Relaxed crystal structures

Li5AsS4Br2 (Amm2), relaxed in HSE06:
{"group": "Amm2", "cell": {"a": 7.442, "b": 10.714, "c": 6.163}, "sites": [["Li", "2a", 0, 0, 0], ["Li", "8f", 0.2654, 0.1886, 0.4808], ["As", "2b", 0.5, 0, 0.03], ["S", "4c", 0.265, 0, 0.239], ["S", "4e", 0.5, 0.1656, 0.8243], ["Br", "4d", 0, 0.1728, 0.7345]]}

LiBeAs (P4/nmm), relaxed in HSE06:
{"group": "P4/nmm", "origin": 2, "cell": {"a": 3.732, "c": 6.157}, "sites": [["Be", "2a", 0.75, 0.25, 0], ["As", "2c", 0.25, 0.25, 0.2231], ["Li", "2c", 0.25, 0.25, 0.6527]]}

Li4SrAs2 (R-3m), relaxed in HSE06:
{"group": "R-3m", "cell": {"a": 4.389, "c": 23.998}, "sites": [["Sr", "3a", 0, 0, 0], ["As", "6c", 0, 0, 0.2463], ["Li", "6c", 0, 0, 0.1375], ["Li", "6c", 0, 0, 0.4304]]}

Li3As (Fm-3m), relaxed in HSE06:
{"group": "Fm-3m", "cell": {"a": 6.09}, "sites": [["As", "4a", 0, 0, 0], ["Li", "4b", 0.5, 0.5, 0.5], ["Li", "8c", 0.25, 0.25, 0.25]]}

Li2CuAs (P63/mmc), relaxed in HSE06:
{"group": "P6_3/mmc", "cell": {"a": 4.188, "c": 7.87}, "sites": [["As", "2c", "1/3", "2/3", 0.25], ["Cu", "2b", 0, 0, 0.25], ["Li", "4f", "1/3", "2/3", 0.5864]]}

Li2CuAs (F-43m), relaxed in HSE06:
{"group": "F-43m", "cell": {"a": 5.961}, "sites": [["As", "4a", 0, 0, 0], ["Li", "4b", 0.5, 0.5, 0.5], ["Cu", "4c", 0.25, 0.25, 0.25], ["Li", "4d", 0.75, 0.75, 0.75]]}

Li9SbAs2 (I4/mmm), relaxed in HSE06:
{"group": "I4/mmm", "cell": {"a": 4.414, "c": 18.679}, "sites": [["Sb", "2a", 0, 0, 0], ["As", "4e", 0, 0, 0.3291], ["Li", "2b", 0, 0, 0.5], ["Li", "4e", 0, 0, 0.1735], ["Li", "8g", 0, 0.5, 0.0903], ["Li", "4d", 0, 0.5, 0.25]]}

Li9GeAsS (Imm2), relaxed in HSE06:
{"group": "Imm2", "cell": {"a": 4.356, "b": 5.918, "c": 13.135}, "sites": [["As", "2a", 0, 0, 0], ["Ge", "2a", 0, 0, 0.3283], ["S", "2a", 0, 0, 0.661], ["Li", "2b", 0, 0.5, -0.037], ["Li", "2b", 0, 0.5, 0.3599], ["Li", "2b", 0, 0.5, 0.6721], ["Li", "4d", 0, 0.2601, 0.1646], ["Li", "4d", 0, 0.2365, 0.5049], ["Li", "4d", 0, 0.2375, 0.822]]}

Li9SbAs2 (P-3m1), relaxed in HSE06:
{"group": "P-3m1", "cell": {"a": 4.414, "c": 10.802}, "sites": [["Sb", "1a", 0, 0, 0], ["As", "2d", "1/3", "2/3", 0.3376], ["Li", "2c", 0, 0, 0.2595], ["Li", "2d", "1/3", "2/3", 0.0947], ["Li", "2d", "1/3", "2/3", 0.5827], ["Li", "1b", 0, 0, 0.5], ["Li", "2d", "1/3", "2/3", 0.8348]]}

Li6SbAs (P-6m2), relaxed in HSE06:
{"group": "P-6m2", "cell": {"a": 4.509, "c": 8.026}, "sites": [["Sb", "1c", "1/3", "2/3", 0], ["As", "1f", "2/3", "1/3", 0.5], ["Li", "1a", 0, 0, 0], ["Li", "1b", 0, 0, 0.5], ["Li", "2h", "1/3", "2/3", 0.3433], ["Li", "2i", "2/3", "1/3", 0.1723]]}

Li9SbAs2 (Immm), relaxed in HSE06:
{"group": "Immm", "cell": {"a": 4.419, "b": 6.232, "c": 13.243}, "sites": [["Sb", "2a", 0, 0, 0], ["As", "4i", 0, 0, 0.333], ["Li", "2d", 0.5, 0, 0.5], ["Li", "4j", 0.5, 0, 0.1573], ["Li", "8l", 0, 0.2596, 0.174], ["Li", "4h", 0, 0.2297, 0.5]]}

Li9SbAs2 (R-3m), relaxed in HSE06:
{"group": "R-3m", "cell": {"a": 4.443, "c": 32.983}, "sites": [["Sb", "3a", 0, 0, 0], ["As", "6c", 0, 0, 0.2218], ["Li", "6c", 0, 0, 0.078], ["Li", "6c", 0, 0, 0.1461], ["Li", "6c", 0, 0, 0.3058], ["Li", "6c", 0, 0, 0.403], ["Li", "3b", 0, 0, 0.5]]}
